Relaxed crystal structures

NiCu47Sn16 (Cm), relaxed in r2SCAN:
{"group": "Cm", "cell": {"a": 11.017, "b": 17.109, "c": 10.984, "beta": 119.99}, "sites": [["Ni", "2a", 0, 0, 0], ["Cu", "2a", 0.0097, 0, 0.5046], ["Cu", "2a", 0.2419, 0, 0.0079], ["Cu", "2a", 0.2428, 0, 0.2359], ["Cu", "2a", 0.2435, 0, 0.7376], ["Cu", "2a", 0.2437, 0, 0.5046], ["Cu", "2a", 0.515, 0, 0.5072], ["Cu", "2a", 0.5161, 0, 0.008], ["Cu", "2a", 0.7459, 0, 0.0068], ["Cu", "2a", 0.7458, 0, 0.7387], ["Cu", "2a", 0.748, 0, 0.2425], ["Cu", "2a", 0.7476, 0, 0.5054], ["Cu", "4b", 0.0124, 0.2505, 0.0055], ["Cu", "4b", 0.0136, 0.25, 0.5072], ["Cu", "4b", 0.0895, 0.1244, 0.4276], ["Cu", "4b", 0.0897, 0.1246, 0.6618], ["Cu", "4b", 0.0903, 0.375, 0.1615], ["Cu", "4b", 0.0901, 0.3749, 0.4284], ["Cu", "4b", 0.0905, 0.375, 0.9272], ["Cu", "4b", 0.0906, 0.3749, 0.6628], ["Cu", "4b", 0.0923, 0.1249, 0.1613], ["Cu", "4b", 0.0921, 0.1251, 0.9302], ["Cu", "4b", 0.2454, 0.2495, 0.507], ["Cu", "4b", 0.2456, 0.2496, 0.2381], ["Cu", "4b", 0.2468, 0.2504, 0.0048], ["Cu", "4b", 0.247, 0.2503, 0.7422], ["Cu", "4b", 0.3224, 0.3748, 0.1615], ["Cu", "4b", 0.3225, 0.125, 0.6614], ["Cu", "4b", 0.3227, 0.3747, 0.661], ["Cu", "4b", 0.3256, 0.1253, 0.1625], ["Sn", "2a", 0.0007, 0, 0.2452], ["Sn", "2a", 0.0008, 0, 0.7551], ["Sn", "2a", 0.5004, 0, 0.7498], ["Sn", "2a", 0.5013, 0, 0.2506], ["Sn", "4b", 0.001, 0.2497, 0.7504], ["Sn", "4b", 0.002, 0.2494, 0.2506], ["Sn", "4b", 0.3351, 0.1239, 0.9174], ["Sn", "4b", 0.3351, 0.1247, 0.4177], ["Sn", "4b", 0.3346, 0.3742, 0.4173], ["Sn", "4b", 0.3373, 0.3766, 0.9186]]}

MnCu47Sn16 (Cm), relaxed in r2SCAN:
{"group": "Cm", "cell": {"a": 11.027, "b": 17.097, "c": 11.05, "beta": 119.9}, "sites": [["Mn", "2a", 0, 0, 0], ["Cu", "2a", 0.0062, 0, 0.5031], ["Cu", "2a", 0.2385, 0, 0.0007], ["Cu", "2a", 0.2383, 0, 0.2368], ["Cu", "2a", 0.2391, 0, 0.7356], ["Cu", "2a", 0.2395, 0, 0.5037], ["Cu", "2a", 0.5045, 0, 0.0021], ["Cu", "2a", 0.5047, 0, 0.5025], ["Cu", "2a", 0.7374, 0, 0.2347], ["Cu", "2a", 0.7372, 0, 0.5021], ["Cu", "2a", 0.7379, 0, 0.7365], ["Cu", "2a", 0.7385, 0, 0.0015], ["Cu", "4b", 0.0032, 0.25, 0.501], ["Cu", "4b", 0.0059, 0.2504, 0.0035], ["Cu", "4b", 0.0807, 0.1265, 0.1589], ["Cu", "4b", 0.0813, 0.1265, 0.9222], ["Cu", "4b", 0.0808, 0.3749, 0.6558], ["Cu", "4b", 0.0817, 0.375, 0.9253], ["Cu", "4b", 0.0826, 0.1255, 0.657], ["Cu", "4b", 0.0826, 0.1255, 0.4252], ["Cu", "4b", 0.0829, 0.3754, 0.1579], ["Cu", "4b", 0.0825, 0.3753, 0.4243], ["Cu", "4b", 0.2358, 0.2495, 0.7322], ["Cu", "4b", 0.2373, 0.2499, 0.0031], ["Cu", "4b", 0.2369, 0.2502, 0.5009], ["Cu", "4b", 0.2377, 0.2506, 0.2366], ["Cu", "4b", 0.3106, 0.1244, 0.1552], ["Cu", "4b", 0.315, 0.3755, 0.6577], ["Cu", "4b", 0.3156, 0.1251, 0.6573], ["Cu", "4b", 0.3163, 0.3753, 0.1572], ["Sn", "2a", 0.4926, 0, 0.2462], ["Sn", "2a", 0.4935, 0, 0.747], ["Sn", "2a", 0.9951, 0, 0.2508], ["Sn", "2a", 0.995, 0, 0.7442], ["Sn", "4b", 0.3223, 0.3718, 0.9105], ["Sn", "4b", 0.3266, 0.125, 0.413], ["Sn", "4b", 0.3268, 0.1252, 0.913], ["Sn", "4b", 0.3268, 0.3753, 0.4134], ["Sn", "4b", 0.4919, 0.2487, 0.2464], ["Sn", "4b", 0.4921, 0.2497, 0.7456]]}

IrCu47Sn16 (Cm), relaxed in r2SCAN:
{"group": "Cm", "cell": {"a": 11.054, "b": 17.089, "c": 11.029, "beta": 120.02}, "sites": [["Ir", "2a", 0, 0, 0], ["Cu", "2a", 0.0155, 0, 0.5073], ["Cu", "2a", 0.2493, 0, 0.0105], ["Cu", "2a", 0.2492, 0, 0.5074], ["Cu", "2a", 0.2491, 0, 0.7405], ["Cu", "2a", 0.2502, 0, 0.2401], ["Cu", "2a", 0.5199, 0, 0.5087], ["Cu", "2a", 0.5209, 0, 0.0109], ["Cu", "2a", 0.7494, 0, 0.0126], ["Cu", "2a", 0.7492, 0, 0.7361], ["Cu", "2a", 0.7515, 0, 0.5042], ["Cu", "2a", 0.7519, 0, 0.2472], ["Cu", "4b", 0.017, 0.251, 0.008], ["Cu", "4b", 0.0182, 0.2502, 0.5089], ["Cu", "4b", 0.0934, 0.3751, 0.9292], ["Cu", "4b", 0.0943, 0.3749, 0.1644], ["Cu", "4b", 0.094, 0.3746, 0.4293], ["Cu", "4b", 0.0936, 0.3747, 0.6634], ["Cu", "4b", 0.095, 0.1244, 0.4311], ["Cu", "4b", 0.0954, 0.1246, 0.6638], ["Cu", "4b", 0.0985, 0.1267, 0.9321], ["Cu", "4b", 0.0987, 0.1265, 0.1654], ["Cu", "4b", 0.2495, 0.2492, 0.5086], ["Cu", "4b", 0.2501, 0.2495, 0.2413], ["Cu", "4b", 0.2509, 0.2502, 0.0084], ["Cu", "4b", 0.2508, 0.2499, 0.742], ["Cu", "4b", 0.3244, 0.3743, 0.1631], ["Cu", "4b", 0.3249, 0.3743, 0.6612], ["Cu", "4b", 0.3288, 0.1248, 0.6644], ["Cu", "4b", 0.3308, 0.1254, 0.1651], ["Sn", "2a", 0.0042, 0, 0.2501], ["Sn", "2a", 0.0042, 0, 0.7534], ["Sn", "2a", 0.5058, 0, 0.2525], ["Sn", "2a", 0.5067, 0, 0.7528], ["Sn", "4b", 0.0053, 0.2492, 0.7522], ["Sn", "4b", 0.006, 0.2489, 0.2527], ["Sn", "4b", 0.3365, 0.374, 0.918], ["Sn", "4b", 0.3396, 0.1242, 0.9193], ["Sn", "4b", 0.3397, 0.1246, 0.4202], ["Sn", "4b", 0.3401, 0.3737, 0.42]]}

MgCu47Sn16 (Cm), relaxed in r2SCAN:
{"group": "Cm", "cell": {"a": 11.058, "b": 17.124, "c": 11.045, "beta": 119.9}, "sites": [["Mg", "2a", 0, 0, 0], ["Cu", "2a", 0.004, 0, 0.4962], ["Cu", "2a", 0.0042, 0, 0.7315], ["Cu", "2a", 0.0073, 0, 0.2401], ["Cu", "2a", 0.2684, 0, 0.4996], ["Cu", "2a", 0.2687, 0, 0.996], ["Cu", "2a", 0.4997, 0, 0.5001], ["Cu", "2a", 0.501, 0, 0.7328], ["Cu", "2a", 0.5021, 0, 0.2269], ["Cu", "2a", 0.5038, 0, 0.9951], ["Cu", "2a", 0.759, 0, 0.9916], ["Cu", "2a", 0.7727, 0, 0.4974], ["Cu", "4b", 0.0025, 0.25, 0.4946], ["Cu", "4b", 0.0035, 0.2499, 0.9989], ["Cu", "4b", 0.0056, 0.2509, 0.2329], ["Cu", "4b", 0.0785, 0.1248, 0.6495], ["Cu", "4b", 0.0783, 0.374, 0.6512], ["Cu", "4b", 0.0791, 0.3755, 0.1526], ["Cu", "4b", 0.0894, 0.1277, 0.1568], ["Cu", "4b", 0.268, 0.2508, 0.4946], ["Cu", "4b", 0.2742, 0.2504, 0.9996], ["Cu", "4b", 0.3439, 0.3726, 0.9115], ["Cu", "4b", 0.345, 0.1247, 0.1525], ["Cu", "4b", 0.3467, 0.125, 0.652], ["Cu", "4b", 0.3472, 0.1265, 0.4197], ["Cu", "4b", 0.3467, 0.3757, 0.4199], ["Cu", "4b", 0.3475, 0.3756, 0.6541], ["Cu", "4b", 0.35, 0.1251, 0.921], ["Cu", "4b", 0.3542, 0.377, 0.1465], ["Cu", "4b", 0.4996, 0.2494, 0.7243], ["Sn", "2a", 0.258, 0, 0.7422], ["Sn", "2a", 0.2661, 0, 0.2504], ["Sn", "2a", 0.7493, 0, 0.7339], ["Sn", "2a", 0.7587, 0, 0.24], ["Sn", "4b", 0.0918, 0.1257, 0.4081], ["Sn", "4b", 0.0916, 0.3734, 0.908], ["Sn", "4b", 0.0916, 0.3763, 0.4083], ["Sn", "4b", 0.095, 0.1296, 0.9042], ["Sn", "4b", 0.2574, 0.2487, 0.7395], ["Sn", "4b", 0.2611, 0.2532, 0.2408]]}

FeCu47Sn16 (Cm), relaxed in r2SCAN:
{"group": "Cm", "cell": {"a": 11.049, "b": 17.052, "c": 11.028, "beta": 119.93}, "sites": [["Fe", "2a", 0, 0, 0], ["Cu", "2a", 0.0129, 0, 0.506], ["Cu", "2a", 0.2464, 0, 0.0072], ["Cu", "2a", 0.2464, 0, 0.5068], ["Cu", "2a", 0.2464, 0, 0.739], ["Cu", "2a", 0.2472, 0, 0.2388], ["Cu", "2a", 0.5143, 0, 0.506], ["Cu", "2a", 0.5148, 0, 0.0073], ["Cu", "2a", 0.7453, 0, 0.0076], ["Cu", "2a", 0.7446, 0, 0.736], ["Cu", "2a", 0.7482, 0, 0.5046], ["Cu", "2a", 0.7488, 0, 0.2425], ["Cu", "4b", 0.0138, 0.2501, 0.5064], ["Cu", "4b", 0.0148, 0.2503, 0.0069], ["Cu", "4b", 0.0904, 0.3747, 0.6617], ["Cu", "4b", 0.0914, 0.1249, 0.4292], ["Cu", "4b", 0.0909, 0.3748, 0.9281], ["Cu", "4b", 0.0916, 0.1249, 0.6617], ["Cu", "4b", 0.0924, 0.3752, 0.1619], ["Cu", "4b", 0.0916, 0.3751, 0.4287], ["Cu", "4b", 0.0934, 0.1255, 0.1617], ["Cu", "4b", 0.0935, 0.1256, 0.9304], ["Cu", "4b", 0.2462, 0.2499, 0.5066], ["Cu", "4b", 0.2463, 0.25, 0.7393], ["Cu", "4b", 0.2474, 0.2501, 0.0063], ["Cu", "4b", 0.2475, 0.25, 0.2395], ["Cu", "4b", 0.3243, 0.125, 0.6618], ["Cu", "4b", 0.3236, 0.3752, 0.6616], ["Cu", "4b", 0.3245, 0.3751, 0.1614], ["Cu", "4b", 0.3259, 0.125, 0.1625], ["Sn", "2a", 0.0035, 0, 0.7532], ["Sn", "2a", 0.0038, 0, 0.2497], ["Sn", "2a", 0.5021, 0, 0.7505], ["Sn", "2a", 0.5028, 0, 0.2506], ["Sn", "4b", 0.0015, 0.2496, 0.7502], ["Sn", "4b", 0.0032, 0.2499, 0.2509], ["Sn", "4b", 0.3343, 0.3744, 0.9165], ["Sn", "4b", 0.3359, 0.1249, 0.4179], ["Sn", "4b", 0.3364, 0.1248, 0.9176], ["Sn", "4b", 0.3361, 0.3744, 0.4177]]}

CoCu47Sn16 (Cm), relaxed in r2SCAN:
{"group": "Cm", "cell": {"a": 11.043, "b": 17.037, "c": 11.032, "beta": 120.03}, "sites": [["Co", "2a", 0, 0, 0], ["Cu", "2a", 0.0062, 0, 0.2605], ["Cu", "2a", 0.006, 0, 0.4916], ["Cu", "2a", 0.0089, 0, 0.7696], ["Cu", "2a", 0.2406, 0, 0.4955], ["Cu", "2a", 0.2416, 0, 0.9959], ["Cu", "2a", 0.5035, 0, 0.7581], ["Cu", "2a", 0.504, 0, 0.2609], ["Cu", "2a", 0.5044, 0, 0.9928], ["Cu", "2a", 0.5046, 0, 0.4955], ["Cu", "2a", 0.7351, 0, 0.9928], ["Cu", "2a", 0.7358, 0, 0.493], ["Cu", "4b", 0.0044, 0.2494, 0.2604], ["Cu", "4b", 0.0048, 0.2497, 0.4941], ["Cu", "4b", 0.005, 0.2496, 0.7605], ["Cu", "4b", 0.0058, 0.2502, 0.9935], ["Cu", "4b", 0.1583, 0.3749, 0.8385], ["Cu", "4b", 0.1601, 0.1244, 0.0699], ["Cu", "4b", 0.1595, 0.1251, 0.3389], ["Cu", "4b", 0.1598, 0.1252, 0.5715], ["Cu", "4b", 0.1602, 0.3749, 0.3387], ["Cu", "4b", 0.16, 0.3755, 0.572], ["Cu", "4b", 0.1605, 0.3749, 0.0722], ["Cu", "4b", 0.1621, 0.1252, 0.8384], ["Cu", "4b", 0.2372, 0.2505, 0.4938], ["Cu", "4b", 0.239, 0.2503, 0.9943], ["Cu", "4b", 0.4263, 0.1249, 0.8382], ["Cu", "4b", 0.4262, 0.375, 0.3378], ["Cu", "4b", 0.4278, 0.125, 0.3391], ["Cu", "4b", 0.4297, 0.375, 0.8393], ["Sn", "2a", 0.2482, 0, 0.7485], ["Sn", "2a", 0.2489, 0, 0.2488], ["Sn", "2a", 0.7489, 0, 0.2497], ["Sn", "2a", 0.7526, 0, 0.7529], ["Sn", "4b", 0.2489, 0.2495, 0.2498], ["Sn", "4b", 0.2498, 0.2507, 0.7497], ["Sn", "4b", 0.4152, 0.1257, 0.5823], ["Sn", "4b", 0.4156, 0.3757, 0.0818], ["Sn", "4b", 0.416, 0.3761, 0.5832], ["Sn", "4b", 0.4168, 0.1254, 0.0837]]}

CoCu47Sn16 (Cm), relaxed in PBEsol:
{"group": "Cm", "cell": {"a": 10.962, "b": 17.011, "c": 10.925, "beta": 119.96}, "sites": [["Co", "2a", 0, 0, 0], ["Cu", "2a", 0.012, 0, 0.5055], ["Cu", "2a", 0.2439, 0, 0.0097], ["Cu", "2a", 0.2456, 0, 0.237], ["Cu", "2a", 0.2461, 0, 0.7385], ["Cu", "2a", 0.247, 0, 0.5056], ["Cu", "2a", 0.5191, 0, 0.5088], ["Cu", "2a", 0.5213, 0, 0.0104], ["Cu", "2a", 0.7491, 0, 0.7397], ["Cu", "2a", 0.7497, 0, 0.0085], ["Cu", "2a", 0.7518, 0, 0.5057], ["Cu", "2a", 0.7525, 0, 0.2459], ["Cu", "4b", 0.0154, 0.2507, 0.0066], ["Cu", "4b", 0.0172, 0.2501, 0.5089], ["Cu", "4b", 0.0927, 0.1241, 0.4289], ["Cu", "4b", 0.093, 0.1245, 0.6635], ["Cu", "4b", 0.0933, 0.3748, 0.4294], ["Cu", "4b", 0.0937, 0.3751, 0.1633], ["Cu", "4b", 0.0935, 0.3748, 0.6645], ["Cu", "4b", 0.0935, 0.375, 0.9279], ["Cu", "4b", 0.0959, 0.1249, 0.1627], ["Cu", "4b", 0.096, 0.1253, 0.9318], ["Cu", "4b", 0.2488, 0.2494, 0.2391], ["Cu", "4b", 0.2486, 0.2493, 0.5087], ["Cu", "4b", 0.2509, 0.2507, 0.0053], ["Cu", "4b", 0.251, 0.2506, 0.7453], ["Cu", "4b", 0.3261, 0.125, 0.6631], ["Cu", "4b", 0.3255, 0.3747, 0.1627], ["Cu", "4b", 0.3258, 0.3747, 0.6622], ["Cu", "4b", 0.3293, 0.1253, 0.164], ["Sn", "2a", 0.0041, 0, 0.2451], ["Sn", "2a", 0.0041, 0, 0.7581], ["Sn", "2a", 0.5034, 0, 0.751], ["Sn", "2a", 0.5045, 0, 0.2519], ["Sn", "4b", 0.004, 0.2494, 0.7517], ["Sn", "4b", 0.0054, 0.2492, 0.252], ["Sn", "4b", 0.3383, 0.3737, 0.4188], ["Sn", "4b", 0.3388, 0.1233, 0.919], ["Sn", "4b", 0.3387, 0.1245, 0.4192], ["Sn", "4b", 0.3411, 0.3773, 0.9202]]}

RhCu47Sn16 (Cm), relaxed in r2SCAN:
{"group": "Cm", "cell": {"a": 11.028, "b": 17.132, "c": 11.011, "beta": 120.02}, "sites": [["Rh", "2a", 0, 0, 0], ["Cu", "2a", 0.0162, 0, 0.5078], ["Cu", "2a", 0.2503, 0, 0.0108], ["Cu", "2a", 0.2503, 0, 0.5079], ["Cu", "2a", 0.2499, 0, 0.7407], ["Cu", "2a", 0.2511, 0, 0.2411], ["Cu", "2a", 0.5197, 0, 0.5087], ["Cu", "2a", 0.5212, 0, 0.0114], ["Cu", "2a", 0.7495, 0, 0.7363], ["Cu", "2a", 0.7499, 0, 0.0129], ["Cu", "2a", 0.7535, 0, 0.2477], ["Cu", "2a", 0.7529, 0, 0.5054], ["Cu", "4b", 0.0172, 0.2509, 0.0083], ["Cu", "4b", 0.0191, 0.2501, 0.5096], ["Cu", "4b", 0.095, 0.3748, 0.6641], ["Cu", "4b", 0.0949, 0.375, 0.9303], ["Cu", "4b", 0.0956, 0.1245, 0.4309], ["Cu", "4b", 0.096, 0.1247, 0.6642], ["Cu", "4b", 0.0963, 0.3752, 0.1647], ["Cu", "4b", 0.096, 0.3749, 0.4311], ["Cu", "4b", 0.0981, 0.1268, 0.1664], ["Cu", "4b", 0.0983, 0.1269, 0.9318], ["Cu", "4b", 0.2507, 0.2494, 0.5095], ["Cu", "4b", 0.2509, 0.2498, 0.2411], ["Cu", "4b", 0.252, 0.2504, 0.0084], ["Cu", "4b", 0.2521, 0.25, 0.7435], ["Cu", "4b", 0.3279, 0.3746, 0.1642], ["Cu", "4b", 0.328, 0.3746, 0.6635], ["Cu", "4b", 0.3294, 0.1252, 0.1645], ["Cu", "4b", 0.3289, 0.1249, 0.6645], ["Sn", "2a", 0.0063, 0, 0.2503], ["Sn", "2a", 0.0063, 0, 0.7555], ["Sn", "2a", 0.5066, 0, 0.2532], ["Sn", "2a", 0.5073, 0, 0.7532], ["Sn", "4b", 0.0062, 0.2496, 0.7526], ["Sn", "4b", 0.0069, 0.2498, 0.2534], ["Sn", "4b", 0.3383, 0.3748, 0.9191], ["Sn", "4b", 0.3406, 0.124, 0.92], ["Sn", "4b", 0.3408, 0.1247, 0.4206], ["Sn", "4b", 0.341, 0.3739, 0.4205]]}

LiCu47Sn16 (Cm), relaxed in r2SCAN:
{"group": "Cm", "cell": {"a": 11.034, "b": 17.115, "c": 11.012, "beta": 120.04}, "sites": [["Li", "2a", 0, 0, 0], ["Cu", "2a", 0.0005, 0, 0.4994], ["Cu", "2a", 0.0009, 0, 0.7329], ["Cu", "2a", 0.0019, 0, 0.2346], ["Cu", "2a", 0.2676, 0, 0.5014], ["Cu", "2a", 0.2675, 0, 0.9998], ["Cu", "2a", 0.4992, 0, 0.7331], ["Cu", "2a", 0.5004, 0, 0.2339], ["Cu", "2a", 0.4997, 0, 0.5001], ["Cu", "2a", 0.5004, 0, 0.9999], ["Cu", "2a", 0.7659, 0, 0.9982], ["Cu", "2a", 0.7671, 0, 0.4997], ["Cu", "4b", 0.0004, 0.25, 0.0001], ["Cu", "4b", 0.0004, 0.2499, 0.4993], ["Cu", "4b", 0.0008, 0.2501, 0.7329], ["Cu", "4b", 0.0008, 0.2505, 0.2332], ["Cu", "4b", 0.0767, 0.3754, 0.1554], ["Cu", "4b", 0.0769, 0.3746, 0.6547], ["Cu", "4b", 0.0778, 0.1251, 0.6544], ["Cu", "4b", 0.0817, 0.126, 0.1562], ["Cu", "4b", 0.2674, 0.2498, 0.9995], ["Cu", "4b", 0.2678, 0.2503, 0.4996], ["Cu", "4b", 0.3429, 0.1245, 0.1554], ["Cu", "4b", 0.3443, 0.3742, 0.9192], ["Cu", "4b", 0.3449, 0.1252, 0.6552], ["Cu", "4b", 0.3449, 0.1256, 0.4219], ["Cu", "4b", 0.3448, 0.3755, 0.4227], ["Cu", "4b", 0.3456, 0.1251, 0.9225], ["Cu", "4b", 0.3456, 0.3757, 0.6569], ["Cu", "4b", 0.3485, 0.3758, 0.1522], ["Sn", "2a", 0.256, 0, 0.2468], ["Sn", "2a", 0.2559, 0, 0.7443], ["Sn", "2a", 0.7531, 0, 0.7438], ["Sn", "2a", 0.7565, 0, 0.2433], ["Sn", "4b", 0.0895, 0.1251, 0.4106], ["Sn", "4b", 0.0895, 0.3751, 0.4114], ["Sn", "4b", 0.09, 0.1258, 0.9102], ["Sn", "4b", 0.0898, 0.375, 0.9114], ["Sn", "4b", 0.2558, 0.2496, 0.7433], ["Sn", "4b", 0.257, 0.2517, 0.2437]]}

CrCu47Sn16 (Cm), relaxed in r2SCAN:
{"group": "Cm", "cell": {"a": 11.039, "b": 17.12, "c": 11.038, "beta": 119.98}, "sites": [["Cr", "2a", 0, 0, 0], ["Cu", "2a", 0.003, 0, 0.7608], ["Cu", "2a", 0.0039, 0, 0.2633], ["Cu", "2a", 0.0042, 0, 0.496], ["Cu", "2a", 0.238, 0, 0.4971], ["Cu", "2a", 0.2394, 0, 0.9971], ["Cu", "2a", 0.5031, 0, 0.7616], ["Cu", "2a", 0.5038, 0, 0.9956], ["Cu", "2a", 0.5051, 0, 0.2626], ["Cu", "2a", 0.5046, 0, 0.4955], ["Cu", "2a", 0.7372, 0, 0.4945], ["Cu", "2a", 0.7366, 0, 0.9956], ["Cu", "4b", 0.003, 0.2505, 0.7616], ["Cu", "4b", 0.0039, 0.2499, 0.4971], ["Cu", "4b", 0.0039, 0.2507, 0.9949], ["Cu", "4b", 0.0048, 0.2505, 0.2652], ["Cu", "4b", 0.1564, 0.1242, 0.843], ["Cu", "4b", 0.158, 0.375, 0.0732], ["Cu", "4b", 0.1586, 0.1245, 0.3399], ["Cu", "4b", 0.1592, 0.3744, 0.5732], ["Cu", "4b", 0.1596, 0.1247, 0.5734], ["Cu", "4b", 0.1598, 0.3749, 0.3405], ["Cu", "4b", 0.1611, 0.127, 0.0762], ["Cu", "4b", 0.1608, 0.3752, 0.8407], ["Cu", "4b", 0.2359, 0.2499, 0.9952], ["Cu", "4b", 0.2371, 0.2499, 0.4969], ["Cu", "4b", 0.4228, 0.3729, 0.8383], ["Cu", "4b", 0.4263, 0.3749, 0.3421], ["Cu", "4b", 0.427, 0.1245, 0.8401], ["Cu", "4b", 0.4276, 0.1254, 0.3412], ["Sn", "2a", 0.2481, 0, 0.7521], ["Sn", "2a", 0.2522, 0, 0.2538], ["Sn", "2a", 0.7462, 0, 0.7478], ["Sn", "2a", 0.7483, 0, 0.2512], ["Sn", "4b", 0.2472, 0.2484, 0.7519], ["Sn", "4b", 0.2482, 0.2503, 0.2526], ["Sn", "4b", 0.413, 0.3717, 0.0875], ["Sn", "4b", 0.4152, 0.1251, 0.0848], ["Sn", "4b", 0.4149, 0.125, 0.5844], ["Sn", "4b", 0.415, 0.3749, 0.5848]]}
